Relaxed structures: 4H SiC(11-20) on Pna21 ZnGeN2(010)

1 cell of SiC(11-20) on 2 of ZnGeN2(010), with [1-100] along [100]; the film is strained by +3.0% and +2.2% in the plane and −0.7% along its normal. The learned potential PET-MAD placed the film on the substrate, for up to three pairs of terminations. DFT then relaxed up to 6 Å on each side of the interface, with the rest of the substrate held and the rest of the film rigid, and the same atoms of each slab alone.

The interface (48 C, 24 Ge, 48 N, 48 Si and 24 Zn atoms), relaxed in r2SCAN+rVV10:
192
Lattice="0 5.4392 0 -10.3639 0 0 0 0 50.4" pbc="T T F"
N -9.659 3.039 7.136
N -4.477 3.039 7.136
N -7.203 4.91 7.389
N -2.021 4.91 7.389
Ge -7.99 3.295 7.545
Ge -2.808 3.295 7.545
Zn -5.297 4.74 7.455
Zn -0.115 4.74 7.455
N -7.195 2.18 8.761
Zn -5.185 2.222 8.816
N -2.013 2.18 8.761
Zn -0.003 2.222 8.816
Ge -7.784 0.425 8.866
Ge -2.602 0.425 8.866
N -9.641 0.347 8.971
N -4.459 0.347 8.971
N -7.049 5.092 10.395
N -1.867 5.092 10.395
Zn -7.779 3.19 10.523
Zn -2.597 3.19 10.523
Ge -5.187 5.018 10.502
Ge -0.005 5.018 10.502
N -9.813 3.241 10.575
N -4.631 3.241 10.575
N -9.803 0.53 11.993
N -4.621 0.53 11.993
Zn -7.769 0.453 12.097
Zn -2.587 0.453 12.097
Ge -5.182 2.301 12.09
Ge 0 2.301 12.09
N -7.042 2.36 12.185
N -1.86 2.36 12.185
N -9.633 3.08 13.603
N -4.451 3.08 13.603
Ge -7.773 3.138 13.698
Ge -2.591 3.138 13.698
Zn -10.36 4.986 13.691
Zn -5.178 4.986 13.691
N -7.212 4.909 13.795
N -2.03 4.909 13.795
N -7.212 2.189 15.203
N -2.03 2.189 15.203
Ge -7.773 0.418 15.3
Ge -2.591 0.418 15.3
Zn -10.36 2.267 15.307
Zn -5.178 2.267 15.307
N -9.633 0.36 15.395
N -4.451 0.36 15.395
N -7.042 5.079 16.813
N -1.86 5.079 16.813
Zn -7.769 3.172 16.901
Zn -2.587 3.172 16.901
Ge -5.182 5.021 16.908
Ge 0 5.021 16.908
N -9.803 3.25 17.005
N -4.621 3.25 17.005
N -9.803 0.53 18.413
N -4.621 0.53 18.413
Zn -7.769 0.453 18.517
Zn -2.587 0.453 18.517
Ge -5.182 2.301 18.51
Ge 0 2.301 18.51
N -7.042 2.36 18.605
N -1.86 2.36 18.605
N -9.633 3.08 20.023
N -4.451 3.08 20.023
Ge -7.773 3.117 20.125
Ge -2.592 3.161 20.103
Zn -10.348 4.998 20.127
Zn -5.192 4.969 20.116
N -7.222 4.889 20.201
N -2.026 4.927 20.194
N -7.196 2.15 21.609
N -2.038 2.215 21.601
Ge -7.756 0.387 21.721
Ge -2.601 0.441 21.692
Zn -5.184 2.164 21.692
Zn 0 2.318 21.721
N -9.617 0.439 21.813
N -4.449 0.26 21.865
N -7.026 4.983 23.194
N -1.849 5.151 23.163
Zn -2.6 3.168 23.284
N -9.733 3.397 23.34
Ge -5.187 4.812 23.332
Ge -0.008 5.147 23.321
N -4.624 3.027 23.421
Zn -7.719 3.074 23.359
N -9.853 0.693 24.841
Ge -0.005 2.691 24.882
Zn -7.743 0.226 24.988
N -4.619 0.151 24.967
Ge -5.154 2.043 24.955
N -7.021 2.121 25.002
Zn -2.466 5.39 25.038
N -1.769 3.211 25.065
Si -7.627 2.807 26.517
C -4.37 2.854 26.52
C -7.005 4.558 26.549
Si -5.128 4.641 26.505
Si -10.298 0.875 26.602
Si -2.452 2.645 26.556
C -9.529 2.657 26.605
C -1.804 0.906 26.651
Si -7.633 0.02 28.037
C -4.408 0.066 28.018
C -6.987 1.831 28.026
Si -5.061 1.869 28.049
C -9.569 5.401 28.041
Si -10.247 3.627 28.053
C -1.819 3.634 28.051
Si -2.472 5.431 28.082
Si -10.248 0.916 29.58
C -1.823 0.922 29.608
C -9.585 2.716 29.577
Si -7.646 2.736 29.568
Si -2.462 2.727 29.585
C -4.399 2.759 29.573
C -7.002 4.543 29.582
Si -5.069 4.561 29.566
C -9.581 0.006 31.102
Si -7.647 0.009 31.107
C -4.403 0.022 31.099
Si -2.467 0.016 31.12
C -6.999 1.814 31.098
Si -5.059 1.826 31.102
Si -10.239 3.642 31.107
C -1.817 3.653 31.11
Si -10.24 0.932 32.636
C -1.817 0.939 32.637
C -9.583 2.733 32.636
Si -7.648 2.726 32.633
C -4.401 2.733 32.635
Si -2.467 2.741 32.637
C -6.999 4.525 32.633
Si -5.058 4.533 32.635
C -9.583 0.013 34.162
Si -7.648 0.007 34.16
C -4.401 0.013 34.161
Si -2.467 0.021 34.163
C -6.999 1.806 34.16
Si -5.058 1.814 34.161
Si -10.24 3.652 34.162
C -1.817 3.658 34.163
Si -10.24 0.932 35.688
C -1.817 0.939 35.69
C -9.583 2.733 35.688
Si -7.648 2.726 35.686
C -4.401 2.733 35.688
Si -2.467 2.741 35.689
C -6.999 4.525 35.686
Si -5.058 4.533 35.687
C -9.583 0.013 37.215
Si -7.648 0.007 37.212
C -4.401 0.013 37.214
Si -2.467 0.021 37.216
C -6.999 1.806 37.212
Si -5.058 1.814 37.213
Si -10.24 3.652 37.215
C -1.817 3.658 37.216
Si -10.237 0.931 38.744
C -1.814 0.94 38.744
C -9.58 2.732 38.742
Si -7.647 2.724 38.735
C -4.398 2.733 38.741
Si -2.465 2.74 38.738
C -6.995 4.525 38.741
Si -5.055 4.534 38.742
Si -7.647 0.011 40.248
Si -5.058 1.81 40.247
Si -10.24 3.658 40.248
C -9.586 0.024 40.276
C -4.401 0.004 40.274
Si -2.463 0.02 40.254
C -6.999 1.816 40.253
C -1.817 3.654 40.259
C -1.792 0.975 41.822
C -9.556 2.719 41.823
Si -7.636 2.726 41.821
Si -2.456 2.741 41.829
C -4.375 2.752 41.82
C -6.971 4.494 41.817
Si -10.231 0.949 41.852
Si -5.049 4.522 41.854
Si -5.16 1.588 43.032
Si -10.34 3.885 43.036
Si -7.767 0.177 43.06
Si -2.588 5.293 43.064
C -6.911 1.73 43.19
C -1.728 3.74 43.199
C -4.337 0.039 43.283
C -9.516 5.431 43.283

The strained slab of 4H SiC(11-20) alone (48 C and 48 Si atoms), relaxed in r2SCAN+rVV10:
96
Lattice="0 5.4392 0 -10.3639 0 0 0 0 30.24" pbc="T T F"
C -9.509 2.719 6.738
C -4.327 2.744 6.738
C -1.712 1.025 6.842
C -6.894 4.437 6.842
Si -2.571 2.584 6.945
Si -7.753 2.878 6.944
Si -10.323 1.152 6.993
Si -5.141 4.311 6.993
Si -7.625 0 8.214
C -4.366 0.025 8.226
Si -2.443 0.022 8.214
C -6.965 1.772 8.214
Si -5.038 1.803 8.172
Si -10.22 3.658 8.174
C -1.783 3.69 8.215
C -9.548 5.436 8.226
Si -10.239 0.935 9.785
C -1.817 0.928 9.789
C -9.587 2.743 9.767
Si -7.65 2.73 9.78
C -4.405 2.719 9.765
Si -2.468 2.731 9.781
C -6.999 4.533 9.788
Si -5.056 4.526 9.785
C -9.579 0.011 11.303
Si -7.646 0.001 11.304
C -4.397 0.013 11.304
Si -2.464 0.021 11.306
C -6.996 1.802 11.298
Si -5.053 1.816 11.294
Si -10.235 3.647 11.296
C -1.814 3.659 11.3
Si -10.238 0.93 12.832
C -1.815 0.937 12.833
C -9.581 2.731 12.832
Si -7.646 2.724 12.829
C -4.399 2.731 12.831
Si -2.465 2.739 12.833
C -6.997 4.523 12.829
Si -5.055 4.531 12.831
C -9.581 0.011 14.358
Si -7.646 0.005 14.356
C -4.399 0.011 14.357
Si -2.465 0.019 14.359
C -6.997 1.804 14.356
Si -5.055 1.812 14.357
Si -10.238 3.65 14.358
C -1.815 3.656 14.359
Si -10.238 0.93 15.884
C -1.815 0.937 15.886
C -9.581 2.731 15.884
Si -7.646 2.724 15.882
C -4.399 2.731 15.884
Si -2.465 2.739 15.885
C -6.997 4.523 15.882
Si -5.055 4.531 15.883
C -9.581 0.011 17.411
Si -7.646 0.005 17.408
C -4.399 0.011 17.41
Si -2.465 0.019 17.412
C -6.997 1.804 17.408
Si -5.055 1.812 17.409
Si -10.238 3.65 17.41
C -1.815 3.656 17.412
Si -10.235 0.929 18.94
C -1.812 0.938 18.94
C -9.578 2.731 18.938
Si -7.644 2.723 18.931
C -4.396 2.731 18.937
Si -2.463 2.738 18.934
C -6.993 4.523 18.937
Si -5.053 4.532 18.938
Si -7.645 0.009 20.444
C -6.997 1.814 20.449
Si -5.056 1.808 20.443
Si -10.238 3.656 20.444
C -9.584 0.022 20.472
C -4.398 0.002 20.47
Si -2.461 0.018 20.45
C -1.815 3.651 20.455
Si -10.229 0.947 22.048
C -1.79 0.973 22.019
C -9.554 2.717 22.019
Si -7.634 2.724 22.017
C -4.373 2.75 22.016
Si -2.454 2.739 22.025
C -6.969 4.492 22.013
Si -5.047 4.52 22.05
Si -5.158 1.586 23.228
Si -10.338 3.883 23.232
Si -7.764 0.175 23.256
Si -2.586 5.291 23.26
C -6.909 1.728 23.386
C -1.726 3.738 23.395
C -4.335 0.037 23.479
C -9.514 5.429 23.479

The interface (48 C, 24 Ge, 48 N, 48 Si and 24 Zn atoms), relaxed in r2SCAN+rVV10:
192
Lattice="0 5.4392 0 -10.3639 0 0 0 0 50.4" pbc="T T F"
N -7.2 2.27 7.129
N -2.019 2.27 7.129
N -9.614 0.405 7.412
N -4.432 0.405 7.412
Zn -5.332 2.155 7.435
Zn -0.15 2.155 7.435
Ge -7.866 0.713 7.575
Ge -2.684 0.713 7.575
Zn -7.785 3.211 8.825
Zn -2.603 3.211 8.825
N -7.032 5.062 8.783
N -1.85 5.062 8.783
Ge -10.352 5.018 8.88
Ge -5.17 5.018 8.88
N -9.811 3.254 8.986
N -4.629 3.254 8.986
N -9.811 0.531 10.405
N -4.629 0.531 10.405
Zn -7.775 0.462 10.544
Zn -2.593 0.462 10.544
Ge -5.19 2.307 10.504
Ge -0.008 2.307 10.504
N -7.051 2.367 10.583
N -1.869 2.367 10.583
N -9.633 3.08 12.009
N -4.451 3.08 12.009
Ge -7.773 3.138 12.104
Ge -2.591 3.138 12.104
Zn -10.36 4.986 12.097
Zn -5.178 4.986 12.097
N -7.212 4.909 12.2
N -2.03 4.909 12.2
N -7.212 2.189 13.609
N -2.03 2.189 13.609
Ge -7.773 0.418 13.706
Ge -2.591 0.418 13.706
Zn -10.36 2.267 13.713
Zn -5.178 2.267 13.713
N -9.633 0.36 13.801
N -4.451 0.36 13.801
N -7.042 5.079 15.219
N -1.86 5.079 15.219
Zn -7.769 3.172 15.306
Zn -2.587 3.172 15.306
Ge -5.182 5.021 15.314
Ge 0 5.021 15.314
N -9.803 3.25 15.41
N -4.621 3.25 15.41
N -9.803 0.53 16.819
N -4.621 0.53 16.819
Zn -7.769 0.453 16.923
Zn -2.587 0.453 16.923
Ge -5.182 2.301 16.915
Ge 0 2.301 16.915
N -7.042 2.36 17.011
N -1.86 2.36 17.011
N -9.633 3.08 18.428
N -4.451 3.08 18.428
Ge -7.773 3.138 18.524
Ge -2.591 3.138 18.524
Zn -10.36 4.986 18.516
Zn -5.178 4.986 18.516
N -7.212 4.909 18.62
N -2.03 4.909 18.62
N -7.212 2.189 20.029
N -2.03 2.189 20.029
Ge -7.769 0.412 20.126
Ge -2.603 0.427 20.113
Zn -10.356 2.234 20.126
Zn -5.179 2.29 20.144
N -9.63 0.333 20.213
N -4.461 0.383 20.21
N -7.04 5.053 21.624
N -1.876 5.118 21.633
Zn -7.761 3.16 21.711
Zn -2.588 3.219 21.709
Ge -0.025 4.969 21.7
Ge -5.184 5.069 21.738
N -4.607 3.304 21.85
N -9.793 3.209 21.856
N -9.846 0.461 23.174
N -4.594 0.592 23.217
Zn -2.589 0.589 23.324
N -6.994 2.234 23.327
Ge -0.032 2.234 23.323
Ge -5.14 2.352 23.343
Zn -7.801 0.348 23.355
N -1.864 2.528 23.451
N -9.53 2.438 24.947
Ge -7.701 2.882 24.853
N -4.441 3.222 24.918
Ge -2.503 3.418 24.972
N -7.254 4.771 24.955
Zn -5.218 5.205 24.995
Zn -10.303 5.293 25.021
N -2.028 5.232 25.067
Si -2.525 0.736 26.508
C -1.777 2.535 26.529
Si -5.054 2.565 26.525
Si -10.226 2.786 26.55
C -4.414 0.832 26.559
C -6.95 2.725 26.62
C -9.572 4.513 26.691
Si -7.693 4.543 26.65
C -9.588 1.772 28.034
C -4.389 3.566 28.01
Si -7.652 1.765 28.063
Si -2.458 3.53 28.057
C -1.82 5.338 28.055
Si -10.255 5.418 28.106
C -6.971 5.435 28.091
Si -5.04 5.38 28.051
Si -2.473 0.837 29.586
C -4.406 0.857 29.598
C -1.804 2.641 29.588
Si -10.233 2.68 29.586
C -6.991 2.683 29.59
Si -5.052 2.661 29.571
C -9.591 4.483 29.625
Si -7.651 4.484 29.606
C -9.585 1.748 31.113
Si -7.641 1.757 31.118
C -4.404 3.586 31.107
Si -2.462 3.574 31.115
Si -10.238 5.385 31.133
C -6.986 5.393 31.125
Si -5.052 5.392 31.121
C -1.808 5.378 31.121
Si -2.462 0.866 32.649
Si -10.234 2.661 32.647
C -6.987 2.667 32.648
C -1.805 2.667 32.649
C -9.585 4.46 32.647
Si -7.644 4.468 32.648
C -4.404 0.873 32.65
Si -5.053 2.675 32.65
C -9.585 1.74 34.173
Si -7.644 1.748 34.174
C -4.404 3.593 34.177
Si -2.462 3.586 34.175
Si -10.234 5.38 34.173
C -6.987 5.387 34.175
Si -5.053 5.394 34.177
C -1.805 5.387 34.176
C -4.404 0.873 35.703
Si -2.462 0.866 35.702
Si -10.234 2.661 35.699
C -6.987 2.667 35.701
Si -5.053 2.675 35.703
C -1.805 2.667 35.702
C -9.585 4.46 35.699
Si -7.644 4.468 35.701
C -9.585 1.74 37.226
Si -7.644 1.748 37.227
C -4.404 3.593 37.229
Si -2.462 3.586 37.228
Si -10.234 5.38 37.226
C -6.987 5.387 37.227
Si -5.053 5.394 37.229
C -1.805 5.387 37.228
Si -10.233 2.659 38.748
C -4.4 0.874 38.757
Si -2.459 0.865 38.758
C -6.984 2.668 38.754
Si -5.051 2.674 38.752
C -1.802 2.667 38.756
C -9.581 4.459 38.754
Si -7.641 4.468 38.755
Si -7.644 1.744 40.26
C -9.585 1.75 40.267
C -4.403 3.588 40.272
Si -2.462 3.593 40.262
Si -10.233 5.384 40.261
C -6.987 5.377 40.288
Si -5.049 5.393 40.268
C -1.808 5.397 40.29
C -4.378 0.909 41.836
Si -10.222 2.66 41.834
C -6.961 2.686 41.833
Si -5.042 2.676 41.843
C -1.778 2.654 41.836
C -9.557 4.428 41.83
Si -2.453 0.883 41.865
Si -7.635 4.457 41.867
Si -7.746 1.522 43.045
Si -2.562 3.819 43.05
Si -10.352 0.112 43.073
Si -5.174 5.227 43.077
C -9.497 1.664 43.203
C -4.314 3.674 43.213
C -6.923 5.412 43.297
C -1.738 5.366 43.296
